Relaxed point defects in Hf5O2N5 (C2/m)

Each is one defect in a periodic cell, named by the atoms that it adds and removes. Nearby atoms may have rearranged, and its site needn't be the most stable one. Unless it was free, the lattice is the bulk crystal's, which may come from another functional.

One interstitial N atom (Hf30N31O12), relaxed in r2SCAN with the lattice free:
73
Lattice="0 -9.1774 0 -2.7694 4.5887 -8.8023 10.3639 0 0.0079" pbc="T T T"
Hf 7.581 -1.544 -8.792
Hf 7.581 4.561 -8.792
N 3.903 -4.606 -8.354
N -1.293 -3.08 -8.35
N 3.903 -1.554 -8.354
N -1.274 -0.008 -8.343
N 3.892 1.509 -8.341
N -1.274 3.025 -8.343
Hf -0.159 -4.611 -7.148
Hf 5.013 -3.08 -7.136
Hf -0.159 -1.549 -7.148
Hf 5.012 -0.023 -7.123
Hf -0.126 1.509 -7.133
Hf 5.012 3.04 -7.123
O 1.441 -0.104 -6.998
O 1.441 3.121 -6.998
O 6.586 -4.605 -6.928
O 1.424 -3.08 -6.946
O 6.586 -1.555 -6.928
O 6.593 1.509 -6.938
N -1.228 -6.108 -5.756
N -1.228 -0.052 -5.756
N 4.004 -4.615 -5.707
N -1.166 -3.08 -5.705
N 4.004 -1.546 -5.707
N 4.016 1.509 -5.702
Hf 2.523 -6.167 -5.087
Hf 7.753 -4.613 -5.074
Hf 2.549 -3.08 -5.104
Hf 7.753 -1.547 -5.074
Hf 2.523 0.007 -5.087
N 0.867 1.509 -5.051
Hf 7.742 1.509 -5.106
N 6.384 -6.14 -4.412
N 1.202 -4.611 -4.415
N 6.384 -3.08 -4.412
N 1.202 -1.549 -4.415
N 6.384 -0.021 -4.412
N 1.538 1.509 -3.78
Hf -0.118 -6.167 -3.744
Hf 5.015 -4.613 -3.749
Hf -0.144 -3.08 -3.727
Hf 5.015 -1.547 -3.749
Hf -0.118 0.007 -3.744
Hf 5.027 1.509 -3.717
N 3.633 -6.108 -3.075
N 8.765 -4.615 -3.116
N 3.571 -3.08 -3.126
N 8.765 -1.546 -3.116
N 3.633 -0.052 -3.075
N 8.752 1.509 -3.121
O 6.175 -7.669 -1.885
O 6.183 -4.605 -1.895
O 0.981 -3.08 -1.885
O 6.183 -1.555 -1.895
O 0.963 -6.056 -1.833
O 0.963 -0.104 -1.833
Hf 2.531 -7.669 -1.698
Hf 7.756 -6.138 -1.7
Hf 2.564 -4.611 -1.683
Hf 7.756 -3.08 -1.687
Hf 2.564 -1.549 -1.683
Hf 7.756 -0.023 -1.7
N 8.877 -7.669 -0.482
N 3.679 -6.153 -0.488
N 8.866 -4.606 -0.469
N 3.698 -3.08 -0.481
N 8.866 -1.554 -0.469
N 3.679 -0.008 -0.488
Hf 5.166 -7.669 -0.023
Hf 5.188 -4.616 -0.031
Hf 0.008 -3.08 -0.006
Hf 5.188 -1.544 -0.031
